Relaxed structures: P63/mmc WS2(0001) on P-43m Cu3VS4(110)

10 cells of WS2(0001) on 2 of Cu3VS4(110), with [1-100] along [001]; the film is strained by −2.6% and −4.6% in the plane and +2.5% along its normal. The learned potential PET-MAD placed the film on the substrate, for up to three pairs of terminations. DFT then relaxed up to 6 Å on each side of the interface, with the rest of the substrate held and the rest of the film rigid, and the same atoms of each slab alone.

The interface (36 Cu, 128 S, 12 V and 40 W atoms), relaxed in r2SCAN+rVV10:
216
Lattice="5.3421 0 0 0 15.1098 0 0 0 60.48" pbc="T T F"
S 3.956 0.12 6.709
S 3.956 7.675 6.709
Cu 2.902 1.986 7.071
Cu 2.902 9.541 7.071
Cu 0 0.023 8.52
S 1.426 5.793 8.481
V 2.669 7.538 8.515
Cu 0 7.578 8.52
S 1.426 13.347 8.481
V 2.669 15.093 8.515
S 1.362 1.861 8.603
S 1.362 9.416 8.603
S 3.94 7.523 10.321
S 3.94 15.078 10.321
Cu 2.695 1.869 10.447
Cu 2.628 5.657 10.409
Cu 2.695 9.424 10.447
Cu 2.628 13.212 10.409
S 3.943 3.78 10.525
S 3.943 11.335 10.525
S 1.397 1.975 12.324
Cu 0 3.778 12.324
V 2.671 3.778 12.324
S 1.397 5.58 12.324
S 1.397 9.53 12.324
Cu 0 11.332 12.324
V 2.671 11.332 12.324
S 1.397 13.134 12.324
S 3.945 3.778 14.126
S 3.945 11.332 14.126
Cu 2.671 1.889 14.213
Cu 2.671 5.666 14.213
Cu 2.671 9.444 14.213
Cu 2.671 13.221 14.213
S 3.945 0 14.299
S 3.945 7.555 14.299
Cu 0 0 16.102
V 2.671 0 16.102
S 1.397 1.802 16.102
S 1.397 5.753 16.102
Cu 0 7.555 16.102
V 2.671 7.555 16.102
S 1.397 9.357 16.102
S 1.397 13.308 16.102
S 3.945 0 17.904
S 3.945 7.555 17.904
Cu 2.671 1.889 17.99
Cu 2.671 5.666 17.99
Cu 2.671 9.444 17.99
Cu 2.671 13.221 17.99
S 3.945 3.778 18.077
S 3.945 11.332 18.077
S 1.397 1.975 19.879
Cu 0 3.778 19.879
V 2.671 3.778 19.879
S 1.397 5.58 19.879
S 1.397 9.53 19.879
Cu 0 11.332 19.879
V 2.671 11.332 19.879
S 1.397 13.134 19.879
S 3.945 3.778 21.681
S 3.945 11.332 21.681
Cu 2.671 1.889 21.768
Cu 2.671 5.666 21.768
Cu 2.671 9.444 21.768
Cu 2.671 13.221 21.768
S 3.945 0 21.854
S 3.945 7.555 21.854
S 1.397 1.82 23.648
Cu 0.003 7.532 23.638
V 2.667 7.559 23.638
S 1.368 9.35 23.586
Cu 0.003 0.012 23.663
V 2.678 0.024 23.674
S 1.411 5.748 23.685
S 1.416 13.332 23.714
S 3.96 7.612 25.425
Cu 2.708 9.513 25.375
S 3.95 0.066 25.476
Cu 2.671 1.97 25.531
S 3.961 11.411 25.522
S 3.957 3.867 25.603
Cu 2.68 5.75 25.599
Cu 2.677 13.3 25.661
S 1.409 9.482 27.212
V 2.711 11.186 27.332
Cu 0.055 11.287 27.292
S 1.451 2.087 27.436
V 2.721 3.829 27.438
Cu 0.066 3.885 27.36
S 1.478 5.696 27.569
S 1.508 13.052 27.683
S 4.015 10.801 29.006
S 4.043 3.777 29.148
Cu 2.683 5.537 29.466
Cu 2.624 12.449 29.542
S 2.665 6.288 31.633
S 0.003 4.798 31.735
S 0.008 7.849 31.655
S 2.659 9.375 31.667
S 0.012 10.901 31.72
S 2.648 12.432 31.735
S 5.332 13.917 31.75
S 2.658 0.309 31.762
S 5.33 1.8 31.767
S 2.636 3.281 31.776
W 3.563 7.847 33.246
W 3.561 4.819 33.318
W 0.889 6.341 33.284
W 0.893 9.358 33.284
W 3.563 10.868 33.291
W 0.877 12.392 33.346
W 0.887 0.297 33.375
W 3.557 1.805 33.378
W 0.882 3.315 33.375
W 3.563 13.908 33.36
S 5.331 4.865 34.933
S 2.665 6.362 34.877
S 5.321 7.852 34.873
S 2.67 9.341 34.876
S 5.327 10.845 34.914
S 2.668 12.358 34.928
S 2.663 0.29 34.981
S 5.332 1.81 34.986
S 2.667 3.341 34.968
S 5.332 13.883 34.971
S 4.416 0.292 38.176
S 1.745 1.803 38.176
S 4.416 3.314 38.176
S 1.745 4.825 38.176
S 4.416 6.336 38.176
S 1.745 7.847 38.176
S 4.416 9.358 38.176
S 1.745 10.869 38.176
S 4.416 12.38 38.176
S 1.745 13.891 38.176
W 0.85 0.293 39.777
W 3.521 1.804 39.777
W 0.85 3.315 39.777
W 3.521 4.826 39.777
W 0.85 6.337 39.777
W 3.521 7.848 39.777
W 0.85 9.359 39.777
W 3.521 10.87 39.777
W 0.85 12.381 39.777
W 3.521 13.892 39.777
S 4.416 0.293 41.379
S 1.745 1.804 41.379
S 4.416 3.315 41.379
S 1.745 4.826 41.379
S 4.416 6.337 41.379
S 1.745 7.848 41.379
S 4.416 9.359 41.379
S 1.745 10.87 41.379
S 4.416 12.381 41.379
S 1.745 13.892 41.379
S 0.854 0.293 44.537
S 3.525 1.804 44.537
S 0.854 3.315 44.537
S 3.525 4.826 44.537
S 0.854 6.337 44.537
S 3.525 7.848 44.537
S 0.854 9.359 44.537
S 3.525 10.87 44.537
S 0.854 12.381 44.537
S 3.525 13.892 44.537
W 4.421 0.292 46.138
W 1.75 1.803 46.138
W 4.421 3.314 46.138
W 1.75 4.825 46.138
W 4.421 6.336 46.138
W 1.75 7.847 46.138
W 4.421 9.358 46.138
W 1.75 10.869 46.138
W 4.421 12.38 46.138
W 1.75 13.891 46.138
S 0.853 0.292 47.739
S 3.524 1.803 47.739
S 0.853 3.314 47.739
S 3.524 4.825 47.739
S 0.853 6.336 47.739
S 3.524 7.847 47.739
S 0.853 9.358 47.739
S 3.524 10.869 47.739
S 0.853 12.38 47.739
S 3.524 13.891 47.739
S 4.441 0.283 50.807
S 1.77 1.794 50.807
S 4.441 3.305 50.807
S 1.77 4.816 50.807
S 4.441 6.327 50.807
S 1.77 7.838 50.807
S 4.441 9.349 50.807
S 1.77 10.86 50.807
S 4.441 12.371 50.807
S 1.77 13.882 50.807
W 0.875 0.283 52.41
W 3.546 1.794 52.41
W 0.875 3.305 52.41
W 3.546 4.816 52.41
W 0.875 6.327 52.41
W 3.546 7.838 52.41
W 0.875 9.349 52.41
W 3.546 10.86 52.41
W 0.875 12.371 52.41
W 3.546 13.882 52.41
S 4.438 0.283 54.013
S 1.767 1.794 54.013
S 4.438 3.305 54.013
S 1.767 4.816 54.013
S 4.438 6.327 54.013
S 1.767 7.838 54.013
S 4.438 9.349 54.013
S 1.767 10.86 54.013
S 4.438 12.371 54.013
S 1.767 13.882 54.013

The strained slab of P63/mmc WS2(0001) alone (80 S and 40 W atoms), relaxed in r2SCAN+rVV10:
120
Lattice="5.3421 0 0 0 15.1098 0 0 0 35.84" pbc="T T F"
S 2.675 0.28 6.737
S 0.005 1.791 6.737
S 2.675 3.301 6.736
S 0.004 4.813 6.737
S 2.675 6.323 6.737
S 0.004 7.834 6.737
S 2.675 9.346 6.737
S 0.004 10.857 6.737
S 2.675 12.367 6.737
S 0.005 13.879 6.737
W 0.9 0.28 8.341
W 3.571 1.791 8.34
W 0.9 3.302 8.341
W 3.571 4.813 8.34
W 0.9 6.324 8.341
W 3.571 7.835 8.34
W 0.9 9.346 8.341
W 3.571 10.857 8.341
W 0.9 12.368 8.341
W 3.571 13.879 8.34
S 2.675 0.28 9.944
S 0.003 1.791 9.944
S 2.675 3.302 9.944
S 0.003 4.812 9.944
S 2.675 6.324 9.944
S 0.004 7.835 9.944
S 2.674 9.345 9.944
S 0.004 10.857 9.944
S 2.675 12.368 9.944
S 0.003 13.879 9.944
S 4.426 0.28 13.112
S 1.755 1.791 13.112
S 4.426 3.302 13.112
S 1.755 4.813 13.112
S 4.426 6.324 13.112
S 1.755 7.835 13.112
S 4.426 9.346 13.112
S 1.755 10.857 13.112
S 4.426 12.368 13.112
S 1.755 13.879 13.112
W 0.86 0.281 14.713
W 3.531 1.792 14.713
W 0.86 3.303 14.713
W 3.531 4.814 14.713
W 0.86 6.325 14.713
W 3.531 7.836 14.713
W 0.86 9.347 14.713
W 3.531 10.858 14.713
W 0.86 12.369 14.713
W 3.531 13.88 14.713
S 4.426 0.281 16.315
S 1.755 1.792 16.315
S 4.426 3.303 16.315
S 1.755 4.814 16.315
S 4.426 6.325 16.315
S 1.755 7.836 16.315
S 4.426 9.347 16.315
S 1.755 10.858 16.315
S 4.426 12.369 16.315
S 1.755 13.88 16.315
S 0.864 0.281 19.474
S 3.535 1.792 19.474
S 0.864 3.303 19.474
S 3.535 4.814 19.474
S 0.864 6.325 19.474
S 3.535 7.836 19.474
S 0.864 9.347 19.474
S 3.535 10.858 19.474
S 0.864 12.369 19.474
S 3.535 13.88 19.474
W 4.431 0.28 21.074
W 1.76 1.791 21.074
W 4.431 3.302 21.074
W 1.76 4.813 21.074
W 4.431 6.324 21.074
W 1.76 7.835 21.074
W 4.431 9.346 21.074
W 1.76 10.857 21.074
W 4.431 12.368 21.074
W 1.76 13.879 21.074
S 0.863 0.28 22.675
S 3.534 1.791 22.675
S 0.863 3.302 22.675
S 3.534 4.813 22.675
S 0.863 6.324 22.675
S 3.534 7.835 22.675
S 0.863 9.346 22.675
S 3.534 10.857 22.675
S 0.863 12.368 22.675
S 3.534 13.879 22.675
S 4.451 0.271 25.743
S 1.78 1.782 25.743
S 4.451 3.293 25.743
S 1.78 4.804 25.743
S 4.451 6.315 25.743
S 1.78 7.826 25.743
S 4.451 9.337 25.743
S 1.78 10.848 25.743
S 4.451 12.359 25.743
S 1.78 13.87 25.743
W 0.884 0.271 27.346
W 3.555 1.782 27.346
W 0.884 3.293 27.346
W 3.555 4.804 27.346
W 0.884 6.315 27.346
W 3.555 7.826 27.346
W 0.884 9.337 27.346
W 3.555 10.848 27.346
W 0.884 12.359 27.346
W 3.555 13.87 27.346
S 4.448 0.271 28.949
S 1.777 1.782 28.949
S 4.448 3.293 28.949
S 1.777 4.804 28.949
S 4.448 6.315 28.949
S 1.777 7.826 28.949
S 4.448 9.337 28.949
S 1.777 10.848 28.949
S 4.448 12.359 28.949
S 1.777 13.87 28.949
